Relaxed surfaces of PtCu3 (Pm-3m)

Miller indices refer to the conventional cell with roughly a = 3.7 Å. A slab's termination, or an adsorbate's site, needn't be the most stable one. Unless it was free, the lattice is the bulk crystal's, which may come from another functional.

A (111) slab with F added as an adsorbate (Cu36FPt12), relaxed in RPBE with the first 24 atoms held:
49
Lattice="7.9827 4.6088 0 0 9.2176 0 0 0 20.7379" pbc="T T F"
Pt 0 0 5.918
Cu 1.35 2.293 5.873
Cu 3.971 2.293 5.873
Cu 0 4.632 5.873
Pt 2.661 4.609 5.918
Cu 5.322 4.632 5.873
Cu 1.311 6.902 5.873
Cu 4.011 6.902 5.873
Cu 6.632 6.902 5.873
Cu 2.661 9.241 5.873
Pt 5.322 9.218 5.918
Cu 6.672 11.511 5.873
Cu 1.338 0.773 8.041
Pt 0 3.073 8.032
Cu 2.661 3.063 8.041
Pt 5.322 3.073 8.032
Cu 1.323 5.382 8.041
Cu 3.999 5.382 8.041
Cu 6.644 5.382 8.041
Cu 0 7.672 8.041
Pt 2.661 7.681 8.032
Cu 5.322 7.672 8.041
Cu 3.983 9.99 8.041
Cu 6.66 9.99 8.041
Cu 0.003 1.548 10.175
Pt 2.675 1.545 10.222
Cu 1.319 3.837 10.175
Cu 4.007 3.832 10.208
Cu 6.637 3.832 10.208
Pt 5.322 6.128 10.222
Cu 2.658 6.157 10.175
Cu 1.342 8.446 10.175
Cu 3.983 8.441 10.175
Cu 6.661 8.441 10.175
Cu 5.322 10.771 10.208
Pt 7.968 10.762 10.222
Pt 0.043 0.025 12.28
Pt 2.618 4.634 12.28
Pt 5.322 9.168 12.28
Cu 1.298 2.332 12.355
Cu 3.928 2.268 12.397
Cu 5.322 4.682 12.397
Cu 1.363 6.94 12.355
Cu 3.952 6.928 12.355
Cu 6.692 6.928 12.355
Cu 2.668 9.176 12.355
Cu 7.975 9.176 12.355
Cu 6.716 11.485 12.397
F 5.322 3.073 13.766

A (111) slab with F added as an adsorbate (Cu36FPt12), relaxed in RPBE with the first 24 atoms held:
49
Lattice="7.9827 4.6088 0 0 9.2176 0 0 0 20.7379" pbc="T T F"
Pt 0 0 5.918
Cu 1.35 2.293 5.873
Cu 3.971 2.293 5.873
Cu 0 4.632 5.873
Pt 2.661 4.609 5.918
Cu 5.322 4.632 5.873
Cu 1.311 6.902 5.873
Cu 4.011 6.902 5.873
Cu 6.632 6.902 5.873
Cu 2.661 9.241 5.873
Pt 5.322 9.218 5.918
Cu 6.672 11.511 5.873
Cu 1.338 0.773 8.041
Pt 0 3.073 8.032
Cu 2.661 3.063 8.041
Pt 5.322 3.073 8.032
Cu 1.323 5.382 8.041
Cu 3.999 5.382 8.041
Cu 6.644 5.382 8.041
Cu 0 7.672 8.041
Pt 2.661 7.681 8.032
Cu 5.322 7.672 8.041
Cu 3.983 9.99 8.041
Cu 6.66 9.99 8.041
Pt 2.661 1.536 10.193
Cu 1.323 3.837 10.178
Cu 4.012 3.84 10.205
Cu 6.631 3.84 10.205
Pt 0 6.145 10.193
Pt 5.322 6.145 10.215
Cu 2.671 6.164 10.205
Cu 7.973 6.164 10.205
Cu 1.338 8.445 10.178
Cu 3.98 8.432 10.205
Cu 6.663 8.432 10.205
Cu 5.322 10.762 10.178
Pt 2.623 4.587 12.294
Pt 0.038 9.196 12.294
Pt 5.322 9.262 12.294
Cu 1.316 2.305 12.351
Cu 4 2.317 12.351
Cu 5.322 4.544 12.411
Cu 1.345 6.914 12.351
Cu 3.935 6.945 12.411
Cu 6.708 6.945 12.411
Cu 2.668 9.204 12.351
Cu 7.976 9.204 12.351
Cu 6.644 11.535 12.351
F 5.322 6.145 13.849
